Relaxed structures from a DFT study of Sc in place of Ga paired with O in place of N at the 180° domain wall on (21-30) in wurtzite GaN

They can include metastable forms and reference structures, such as a clean host or a free molecule. Learned potentials proposed many of the starting structures, and made any amorphous part.

The defect with the wall at one place (Ga107N107OSc, charge +1), relaxed in r2SCAN+rVV10:
216
Lattice="10.3488 0 0 0 8.4054 0 -0.0001 2.9988 28.1843" pbc="T T T"
N 2.786 0.244 0.392
N 7.96 0.244 0.392
Ga 4.761 0.26 0.399
Ga 9.935 0.26 0.398
N 0.198 2.03 0.742
Ga 2.174 2.012 0.743
N 5.372 2.03 0.744
Ga 7.348 2.012 0.744
N 2.782 5.657 1.442
N 7.955 5.657 1.442
Ga 9.935 5.662 1.448
Ga 4.761 5.661 1.45
Ga 2.152 7.442 1.745
Ga 7.326 7.442 1.745
N 0.213 7.45 1.759
N 5.388 7.451 1.761
Ga 4.737 2.649 2.446
Ga 9.912 2.649 2.444
N 2.796 2.65 2.455
N 7.971 2.651 2.456
N 0.21 4.441 2.799
Ga 2.153 4.446 2.788
N 5.384 4.441 2.803
Ga 7.327 4.447 2.789
N 2.792 8.051 3.488
Ga 4.738 8.055 3.49
N 7.966 8.051 3.489
Ga 9.912 8.054 3.488
N 0.205 1.446 3.835
Ga 2.153 1.442 3.832
N 5.379 1.447 3.839
Ga 7.327 1.443 3.833
N 2.792 5.046 4.53
Ga 4.738 5.047 4.529
N 7.966 5.046 4.532
Ga 9.913 5.048 4.522
N 0.205 6.847 4.871
Ga 2.155 6.848 4.864
N 5.379 6.848 4.875
Ga 7.329 6.848 4.865
N 2.792 2.045 5.57
Ga 4.74 2.045 5.563
N 7.966 2.046 5.572
Ga 9.915 2.044 5.558
N 0.205 3.844 5.905
Ga 2.154 3.845 5.904
N 5.379 3.845 5.917
Ga 7.326 3.846 5.905
N 2.791 7.448 6.607
Ga 4.739 7.448 6.6
N 7.966 7.448 6.61
Ga 9.915 7.448 6.595
N 0.204 0.842 6.949
Ga 2.153 0.842 6.944
Ga 7.326 0.842 6.944
N 5.378 0.843 6.958
N 2.792 4.446 7.645
Ga 4.739 4.446 7.638
N 7.965 4.447 7.65
Ga 9.914 4.447 7.621
N 0.203 6.242 7.986
Ga 2.153 6.245 7.981
N 5.377 6.247 7.995
Ga 7.324 6.247 7.981
N 2.789 1.443 8.689
Ga 4.737 1.443 8.679
N 7.965 1.443 8.693
Ga 9.916 1.441 8.669
N 0.201 3.246 9.007
Ga 2.15 3.244 9.015
N 5.379 3.244 9.037
Ga 7.324 3.244 9.011
N 2.788 6.844 9.725
Ga 4.735 6.847 9.715
N 7.964 6.842 9.731
Ga 9.914 6.838 9.705
N 0.2 8.632 10.055
Ga 2.15 8.643 10.059
N 5.377 8.648 10.078
Ga 7.322 8.639 10.054
Ga 9.923 3.847 10.722
Ga 4.725 3.853 10.749
N 7.964 3.843 10.78
N 2.787 3.85 10.758
N 0.195 5.646 11.113
Ga 2.147 5.649 11.104
N 5.374 5.645 11.115
Ga 7.317 5.647 11.1
N 2.787 9.239 11.806
Ga 4.726 9.232 11.803
N 7.963 9.249 11.819
Ga 9.923 9.233 11.772
Ga 7.256 2.609 12.049
N 0.221 2.619 12.063
Ga 2.161 2.637 12.12
N 5.35 2.645 12.159
N 7.963 6.226 12.849
N 2.785 6.25 12.843
Ga 4.723 6.252 12.832
Ga 9.923 6.276 12.836
Ga 2.144 8.048 13.192
N 5.374 8.044 13.201
Ga 7.314 8.038 13.184
N 0.194 8.069 13.195
N 2.755 3.248 13.887
Ga 4.705 3.24 13.896
O 7.843 3.24 13.888
Sc 9.921 3.246 13.889
N 5.355 5.037 14.235
Ga 2.163 5.072 14.249
N 0.228 5.135 14.254
Ga 7.258 5.129 14.258
N 2.791 8.639 14.933
Ga 4.724 8.64 14.943
N 7.975 8.64 14.916
Ga 9.923 8.626 14.962
N 0.193 1.986 15.328
Ga 2.178 2.021 15.271
N 5.346 2.036 15.252
Ga 7.284 1.96 15.3
N 7.964 5.642 15.941
N 2.784 5.667 15.961
Ga 4.749 5.685 15.965
Ga 9.952 5.689 15.982
N 0.19 7.449 16.333
Ga 2.168 7.436 16.314
N 5.382 7.45 16.298
Ga 7.352 7.423 16.309
Ga 0.283 2.647 17.147
N 2.255 2.648 17.1
N 7.409 2.64 17.079
Ga 5.418 2.667 17.114
N 4.831 4.439 17.441
N 10.002 4.424 17.445
Ga 2.853 4.42 17.458
Ga 8.03 4.406 17.457
N 2.247 8.06 18.144
N 7.425 8.052 18.132
Ga 0.269 8.066 18.178
Ga 5.441 8.06 18.158
Ga 2.877 9.842 18.468
N 4.816 9.849 18.46
Ga 8.05 9.838 18.462
N 9.984 9.85 18.486
N 7.405 5.048 19.149
Ga 0.288 5.05 19.165
N 2.229 5.054 19.157
Ga 5.463 5.052 19.16
Ga 2.873 6.849 19.506
N 4.817 6.844 19.5
Ga 8.05 6.845 19.504
N 9.99 6.84 19.509
Ga 0.288 10.456 20.223
N 2.235 10.453 20.193
Ga 5.461 10.455 20.208
N 7.407 10.451 20.184
Ga 2.873 3.845 20.549
N 4.821 3.849 20.535
Ga 8.048 3.843 20.548
N 9.995 3.849 20.541
N 2.233 7.448 21.233
Ga 5.46 7.449 21.244
N 7.407 7.446 21.228
Ga 0.286 7.447 21.25
Ga 2.87 9.249 21.586
N 4.82 9.249 21.576
Ga 8.044 9.248 21.582
N 9.993 9.246 21.584
Ga 0.284 4.447 22.282
N 2.232 4.448 22.27
Ga 5.457 4.446 22.277
N 7.406 4.447 22.267
Ga 2.871 6.247 22.624
N 4.819 6.246 22.616
Ga 8.045 6.247 22.622
N 9.992 6.245 22.62
Ga 0.281 9.849 23.325
N 2.231 9.85 23.312
Ga 5.456 9.849 23.319
N 7.405 9.849 23.308
Ga 2.872 3.245 23.657
N 4.819 3.246 23.653
Ga 8.046 3.245 23.655
N 9.993 3.245 23.656
N 2.231 6.845 24.35
N 7.405 6.845 24.348
Ga 0.283 6.849 24.355
Ga 5.458 6.849 24.353
Ga 2.872 8.643 24.696
N 4.819 8.646 24.696
Ga 8.046 8.643 24.694
N 9.993 8.646 24.7
Ga 0.283 3.845 25.397
Ga 5.458 3.845 25.395
N 2.226 3.851 25.383
N 7.4 3.851 25.382
Ga 2.873 5.643 25.74
N 4.814 5.641 25.73
Ga 8.047 5.642 25.739
N 9.988 5.641 25.732
N 2.223 9.247 26.426
N 7.397 9.247 26.425
Ga 0.284 9.255 26.441
Ga 5.458 9.255 26.439
Ga 2.85 11.036 26.735
N 4.829 11.041 26.743
Ga 8.024 11.036 26.734
N 10.003 11.04 26.744
Ga 0.262 6.279 27.442
N 2.238 6.262 27.444
Ga 5.436 6.279 27.442
N 7.412 6.261 27.443
Ga 2.85 8.032 27.786
N 4.825 8.048 27.793
Ga 8.023 8.032 27.786
N 9.998 8.048 27.793

The defect with the wall at one place (Ga107N107OSc, charge +1), relaxed in r2SCAN+rVV10:
216
Lattice="10.3488 0 0 0 8.4054 0 -0.0001 2.9988 28.1843" pbc="T T T"
N 2.786 0.244 0.392
N 7.96 0.244 0.392
Ga 4.761 0.26 0.399
Ga 9.935 0.261 0.398
N 0.198 2.03 0.742
Ga 2.174 2.013 0.743
N 5.372 2.031 0.743
Ga 7.348 2.013 0.743
N 2.781 5.657 1.442
N 7.955 5.657 1.442
Ga 9.935 5.662 1.449
Ga 4.76 5.662 1.451
Ga 2.152 7.442 1.745
Ga 7.326 7.442 1.746
N 0.213 7.451 1.759
N 5.388 7.451 1.761
Ga 4.737 2.65 2.446
Ga 9.912 2.65 2.444
N 2.796 2.651 2.455
N 7.97 2.651 2.456
N 0.21 4.442 2.8
Ga 2.153 4.447 2.788
N 5.384 4.442 2.804
Ga 7.327 4.447 2.79
N 2.791 8.051 3.489
Ga 4.738 8.055 3.491
N 7.966 8.052 3.49
Ga 9.912 8.055 3.488
N 0.205 1.447 3.835
Ga 2.153 1.443 3.832
N 5.379 1.448 3.839
Ga 7.327 1.444 3.833
N 2.792 5.047 4.53
Ga 4.738 5.048 4.529
N 7.966 5.047 4.533
Ga 9.913 5.048 4.523
N 0.205 6.848 4.872
Ga 2.155 6.848 4.865
N 5.379 6.848 4.876
Ga 7.329 6.849 4.866
N 2.792 2.046 5.569
Ga 4.74 2.046 5.563
N 7.966 2.047 5.572
Ga 9.915 2.045 5.558
N 0.205 3.845 5.907
Ga 2.154 3.846 5.904
N 5.379 3.845 5.918
Ga 7.326 3.847 5.907
N 2.791 7.448 6.608
Ga 4.739 7.449 6.6
N 7.966 7.449 6.611
Ga 9.915 7.449 6.596
N 0.204 0.843 6.949
Ga 2.153 0.843 6.944
Ga 7.326 0.844 6.945
N 5.378 0.844 6.958
N 2.792 4.446 7.646
Ga 4.738 4.447 7.639
Ga 9.914 4.448 7.623
N 7.965 4.448 7.652
N 0.203 6.243 7.987
Ga 2.152 6.246 7.982
N 5.377 6.247 7.996
Ga 7.324 6.248 7.983
N 2.788 1.444 8.688
Ga 4.736 1.444 8.679
N 7.964 1.445 8.693
Ga 9.915 1.442 8.669
N 0.2 3.247 9.01
Ga 2.15 3.245 9.017
N 5.378 3.245 9.039
Ga 7.324 3.245 9.015
N 2.788 6.845 9.726
Ga 4.735 6.847 9.716
N 7.963 6.844 9.733
Ga 9.913 6.839 9.707
N 0.2 8.634 10.055
Ga 2.149 8.644 10.058
N 5.377 8.648 10.077
Ga 7.322 8.641 10.055
Ga 9.921 3.849 10.725
N 7.963 3.845 10.784
N 2.786 3.85 10.76
Ga 4.725 3.854 10.75
N 0.194 5.648 11.115
Ga 2.147 5.649 11.105
N 5.373 5.646 11.117
Ga 7.316 5.649 11.103
N 2.786 9.24 11.804
Ga 4.725 9.232 11.799
Ga 9.921 9.234 11.77
N 7.963 9.252 11.817
N 0.219 2.62 12.068
Ga 2.161 2.637 12.125
Ga 7.259 2.612 12.061
N 5.351 2.643 12.16
Ga 4.724 6.25 12.838
N 2.784 6.251 12.846
Ga 9.923 6.273 12.842
N 7.962 6.232 12.854
N 5.375 8.046 13.196
Ga 7.315 8.048 13.187
N 0.192 8.072 13.193
Ga 2.144 8.052 13.19
N 2.751 3.239 13.891
Ga 4.706 3.242 13.89
O 7.839 3.239 13.89
Sc 9.92 3.238 13.894
N 5.349 5.04 14.24
Ga 2.16 5.066 14.243
N 0.219 5.131 14.259
Ga 7.256 5.127 14.251
N 2.791 8.639 14.928
Ga 4.726 8.629 14.935
N 7.97 8.657 14.918
Ga 9.924 8.62 14.957
Ga 2.164 2.022 15.311
N 5.357 2.038 15.275
N 0.231 1.979 15.356
Ga 7.259 1.972 15.367
N 2.797 5.645 15.982
N 7.974 5.626 15.959
Ga 4.727 5.654 16.004
Ga 9.922 5.662 16.013
N 0.184 7.436 16.322
Ga 2.167 7.434 16.298
N 5.376 7.436 16.288
Ga 7.35 7.428 16.294
N 2.787 2.662 17.003
Ga 4.749 2.683 17.01
N 7.97 2.66 16.978
Ga 9.958 2.661 17.039
N 5.378 4.446 17.342
Ga 7.346 4.427 17.35
N 0.194 4.442 17.353
Ga 2.173 4.432 17.351
N 2.241 8.049 18.131
N 7.418 8.042 18.12
Ga 5.439 8.06 18.143
Ga 0.268 8.067 18.162
Ga 2.854 9.814 18.499
N 4.833 9.832 18.478
Ga 8.027 9.809 18.501
N 9.994 9.831 18.509
Ga 0.269 5.06 19.208
N 2.246 5.055 19.18
Ga 5.441 5.059 19.2
N 7.423 5.052 19.173
Ga 2.874 6.841 19.497
N 4.814 6.848 19.494
Ga 8.051 6.838 19.497
N 9.988 6.848 19.505
Ga 0.289 10.454 20.215
N 2.23 10.454 20.197
Ga 5.46 10.452 20.198
N 7.402 10.455 20.191
Ga 2.873 3.846 20.541
N 4.816 3.84 20.538
Ga 8.049 3.845 20.541
N 9.99 3.841 20.546
N 2.235 7.45 21.227
N 7.408 7.449 21.223
Ga 0.288 7.453 21.248
Ga 5.461 7.453 21.241
Ga 2.873 9.247 21.589
Ga 8.046 9.246 21.588
N 9.994 9.25 21.586
N 4.82 9.251 21.576
Ga 0.286 4.447 22.286
N 2.233 4.445 22.269
Ga 5.46 4.445 22.281
N 7.407 4.445 22.266
Ga 2.87 6.247 22.619
N 4.82 6.246 22.611
Ga 8.044 6.247 22.618
N 9.993 6.246 22.616
Ga 0.282 9.85 23.325
Ga 5.456 9.85 23.319
N 2.232 9.85 23.312
N 7.406 9.85 23.31
Ga 2.872 3.246 23.657
N 4.819 3.246 23.654
Ga 8.046 3.246 23.655
N 9.993 3.246 23.657
N 2.232 6.845 24.346
N 7.406 6.845 24.345
Ga 0.284 6.849 24.353
Ga 5.458 6.849 24.35
Ga 2.873 8.642 24.695
N 4.819 8.646 24.696
Ga 8.047 8.643 24.694
N 9.993 8.645 24.699
Ga 0.284 3.846 25.398
Ga 5.458 3.846 25.396
N 2.226 3.851 25.383
N 7.401 3.851 25.382
Ga 2.873 5.643 25.738
N 4.814 5.642 25.729
Ga 8.047 5.643 25.738
N 9.988 5.642 25.73
N 2.223 9.247 26.425
N 7.397 9.247 26.424
Ga 0.284 9.255 26.441
Ga 5.458 9.255 26.439
Ga 2.85 11.036 26.735
N 4.83 11.041 26.743
Ga 8.024 11.036 26.734
N 10.003 11.04 26.744
Ga 0.262 6.28 27.441
N 2.238 6.262 27.442
Ga 5.437 6.28 27.441
N 7.412 6.262 27.442
Ga 2.85 8.032 27.786
N 4.825 8.049 27.793
Ga 8.023 8.032 27.786
N 9.998 8.048 27.793
